Relaxed surfaces of Cd2MgAs2 (P42/nmc)

Miller indices refer to the conventional cell with roughly a = 8.9 Å, c = 12.6 Å. A slab's termination, or an adsorbate's site, needn't be the most stable one. Unless it was free, the lattice is the bulk crystal's, which may come from another functional.

A (101) slab (32 As, 32 Cd and 16 Mg atoms), relaxed in r2SCAN+rVV10:
80
Lattice="8.9005 0 0 0 15.3308 0 0 0 27.2582" pbc="T T F"
Mg 0 2.574 7.404
Mg 2.158 6.382 7.782
Mg 6.743 6.382 7.782
Cd 2.036 13.97 7.785
Cd 6.864 13.97 7.785
Cd 4.45 9.937 7.892
As 4.45 15.223 7.851
As 4.45 7.373 7.976
Cd 0 10.173 7.978
As 0 0.15 8.08
As 2.137 3.812 8.106
As 6.764 3.812 8.106
As 0 7.592 8.108
As 2.294 11.416 8.111
As 6.606 11.416 8.111
Mg 4.45 12.873 9.2
Cd 2.797 1.489 9.254
Cd 6.104 1.489 9.254
Cd 4.45 4.608 9.284
Cd 0 4.622 9.595
Cd 4.45 7.75 10.606
Cd 0 7.882 10.74
Mg 0 15.198 10.708
Cd 1.911 11.26 10.759
Cd 6.989 11.26 10.759
As 4.45 12.481 11.734
As 2.149 1.147 11.81
As 6.751 1.147 11.81
As 0 12.829 11.79
As 4.45 5.099 11.891
As 2.283 8.829 11.851
As 6.618 8.829 11.851
As 0 5.279 12.107
Cd 4.45 2.471 12.32
Cd 0 2.667 12.451
Mg 2.289 6.253 12.698
Mg 6.611 6.253 12.698
Cd 2.521 13.952 12.726
Cd 6.379 13.952 12.726
Mg 4.45 10.167 12.866
Mg 0 12.658 14.392
Cd 1.929 8.873 14.533
Cd 6.972 8.873 14.533
Mg 2.161 1.242 14.56
Mg 6.739 1.242 14.56
Cd 4.45 4.827 14.807
Cd 0 5.024 14.938
As 4.45 2.215 15.151
As 0 2.396 15.367
As 2.301 6.347 15.448
As 6.6 6.347 15.448
As 2.167 13.996 15.407
As 6.733 13.996 15.407
As 4.45 9.996 15.468
As 0 10.344 15.524
Cd 2.539 11.565 16.5
Cd 6.361 11.565 16.5
Cd 4.45 14.943 16.519
Mg 4.45 7.627 16.551
Cd 0 15.075 16.652
Cd 4.45 2.873 17.663
Cd 0 2.886 17.975
Cd 1.653 6.005 18.004
Cd 7.247 6.005 18.004
Mg 0 9.952 18.058
As 2.156 11.409 19.147
As 6.744 11.409 19.147
As 2.314 3.682 19.153
As 6.587 3.682 19.153
As 4.45 7.345 19.178
As 4.45 15.233 19.151
As 0 0.121 19.282
Cd 4.45 12.652 19.28
As 0 7.602 19.407
Cd 0 12.888 19.366
Mg 2.292 1.113 19.477
Mg 6.608 1.113 19.477
Cd 2.414 8.855 19.473
Cd 6.486 8.855 19.473
Mg 4.45 4.92 19.854

A (101) slab (32 As, 32 Cd and 16 Mg atoms), relaxed in r2SCAN+rVV10:
80
Lattice="8.9005 0 0 0 15.3308 0 0 0 27.5985" pbc="T T F"
Mg 0 15.317 7.549
Cd 4.45 7.42 7.654
Cd 2.021 11.326 7.897
Cd 6.88 11.326 7.897
As 4.45 12.503 7.891
Cd 0 7.753 8.057
As 0 12.854 8.147
Cd 4.45 2.379 8.159
As 2.158 1.159 8.327
As 6.743 1.159 8.327
As 2.338 8.787 8.387
As 6.562 8.787 8.387
As 4.45 4.965 8.506
As 0 5.154 8.519
Cd 0 2.615 9.126
Cd 2.82 14.106 9.301
Cd 6.08 14.106 9.301
Mg 2.255 5.937 9.401
Mg 6.645 5.937 9.401
Mg 4.45 10.315 9.448
Mg 0 12.729 10.814
Mg 2.193 1.364 11.065
Mg 6.707 1.364 11.065
Cd 1.947 8.785 11.149
Cd 6.954 8.785 11.149
Cd 4.45 4.803 11.334
Cd 0 5.049 11.397
As 4.45 2.253 11.883
As 0 10.379 11.918
As 2.165 13.994 11.881
As 6.736 13.994 11.881
As 0 2.426 11.982
As 4.45 9.974 11.992
As 2.298 6.311 12.071
As 6.603 6.311 12.071
Cd 2.586 11.614 12.928
Cd 6.314 11.614 12.928
Cd 4.45 14.918 12.986
Mg 4.45 7.612 13.102
Cd 0 15.096 13.132
Cd 4.45 2.561 14.466
Mg 0 10.046 14.496
Cd 0 2.74 14.613
Cd 1.864 6.044 14.671
Cd 7.037 6.044 14.671
As 2.152 11.347 15.528
As 6.748 11.347 15.528
As 0 7.684 15.606
As 4.45 15.232 15.616
As 0 0.074 15.716
As 2.286 3.664 15.717
As 6.615 3.664 15.717
As 4.45 7.278 15.68
Cd 4.45 12.609 16.202
Cd 0 12.855 16.264
Cd 2.503 8.873 16.449
Cd 6.397 8.873 16.449
Mg 2.257 0.963 16.534
Mg 6.644 0.963 16.534
Mg 4.45 4.929 16.785
Mg 0 7.343 18.15
Mg 2.195 11.721 18.198
Mg 6.705 11.721 18.198
Cd 1.63 3.552 18.297
Cd 7.27 3.552 18.297
Cd 4.45 15.043 18.473
As 4.45 12.504 19.079
As 0 12.693 19.093
As 2.112 8.87 19.211
As 6.789 8.87 19.211
As 2.292 1.168 19.272
As 6.608 1.168 19.272
Cd 0 15.279 19.439
As 4.45 4.804 19.451
Cd 4.45 9.904 19.542
As 0 5.155 19.708
Cd 2.43 6.332 19.701
Cd 6.471 6.332 19.701
Cd 0 10.238 19.944
Mg 4.45 2.34 20.049

A (001) slab (16 As, 16 Cd and 8 Mg atoms), relaxed in r2SCAN+rVV10:
40
Lattice="8.9005 0 0 0 8.9005 0 0 0 26.6936" pbc="T T F"
As 0 0 6.864
As 4.45 0 7.06
Mg 2.195 0 8.129
Mg 6.706 0 8.129
Cd 0 1.873 8.755
Cd 0 7.028 8.755
Cd 4.45 1.785 9.049
Cd 4.45 7.115 9.049
As 2.153 2.248 10.226
As 6.748 2.248 10.226
As 2.153 6.652 10.226
As 6.748 6.652 10.226
Cd 2.536 4.45 11.649
Cd 6.365 4.45 11.649
Cd 2.469 0 11.688
Cd 6.431 0 11.688
Mg 0 2.238 11.962
Mg 0 6.663 11.962
As 0 0 13.232
As 0 4.45 13.241
As 4.45 0 13.452
As 4.45 4.45 13.462
Mg 4.45 2.213 14.732
Mg 4.45 6.688 14.732
Cd 1.915 0 15.045
Cd 6.986 0 15.045
Cd 1.981 4.45 15.006
Cd 6.92 4.45 15.006
As 2.297 2.202 16.467
As 6.603 2.202 16.467
As 2.297 6.699 16.467
As 6.603 6.699 16.467
Cd 0 2.665 17.645
Cd 0 6.235 17.645
Cd 4.45 2.577 17.939
Cd 4.45 6.323 17.939
Mg 2.255 4.45 18.565
Mg 6.645 4.45 18.565
As 0 4.45 19.634
As 4.45 4.45 19.83

A (100) slab (32 As, 32 Cd and 16 Mg atoms), relaxed in r2SCAN+rVV10:
80
Lattice="8.9005 0 0 0 12.4826 0 0 0 32.8395" pbc="T T F"
As 2.104 6.326 7.505
As 6.796 6.326 7.505
Mg 0 4.837 7.576
Cd 4.45 7.375 7.699
Cd 0 7.901 7.865
As 4.45 2.831 9.479
As 0 3.188 9.49
Cd 2.744 4.899 9.733
Cd 6.156 4.899 9.733
As 4.45 9.202 9.679
Mg 2.172 8.052 9.896
Mg 6.729 8.052 9.896
As 0 9.465 9.945
Cd 2.04 1.794 10.151
Cd 6.861 1.794 10.151
Cd 4.45 11.009 11.548
Cd 0 11.445 11.63
Mg 0 4.601 11.771
Mg 4.45 1.89 12.028
As 2.17 6.209 11.972
As 6.731 6.209 11.972
As 2.34 0.083 12.087
As 6.561 0.083 12.087
Cd 4.45 7.691 12.061
Cd 0 7.861 12.205
As 0 3.382 14.057
As 4.45 9.441 14.099
Cd 2.595 4.913 14.216
Cd 6.305 4.913 14.216
As 0 9.633 14.16
Mg 2.273 10.798 14.203
Mg 6.628 10.798 14.203
Cd 1.907 1.604 14.31
Cd 6.994 1.604 14.31
As 4.45 3.033 14.33
Cd 4.45 7.643 16.048
Cd 0 7.877 16.103
Mg 0 4.616 16.331
As 2.284 12.433 16.382
As 6.617 12.433 16.382
Mg 4.45 1.625 16.508
As 2.166 6.291 16.458
As 6.734 6.291 16.458
Cd 4.45 10.847 16.737
Cd 0 11.081 16.792
As 0 3.208 18.509
Cd 2.544 4.638 18.53
Cd 6.357 4.638 18.53
Cd 1.855 1.328 18.624
Cd 7.045 1.328 18.624
Mg 2.178 7.926 18.636
Mg 6.723 7.926 18.636
As 4.45 9.09 18.679
As 0 9.283 18.741
As 4.45 2.859 18.783
Cd 4.45 10.863 20.634
Mg 0 4.352 20.812
As 2.11 6.158 20.753
As 6.79 6.158 20.753
Cd 0 11.033 20.778
As 2.281 0.032 20.867
As 6.62 0.032 20.867
Mg 4.45 1.64 21.068
Cd 4.45 7.279 21.21
Cd 0 7.715 21.292
Cd 2.411 4.447 22.688
Cd 6.49 4.447 22.688
As 4.45 9.259 22.895
Mg 2.278 10.672 22.944
Mg 6.622 10.672 22.944
Cd 1.706 1.342 23.106
Cd 7.195 1.342 23.106
As 0 9.522 23.161
As 4.45 3.053 23.349
As 0 3.41 23.361
Cd 4.45 10.823 24.974
Cd 0 11.349 25.141
Mg 4.45 1.404 25.264
As 2.346 12.398 25.335
As 6.555 12.398 25.335
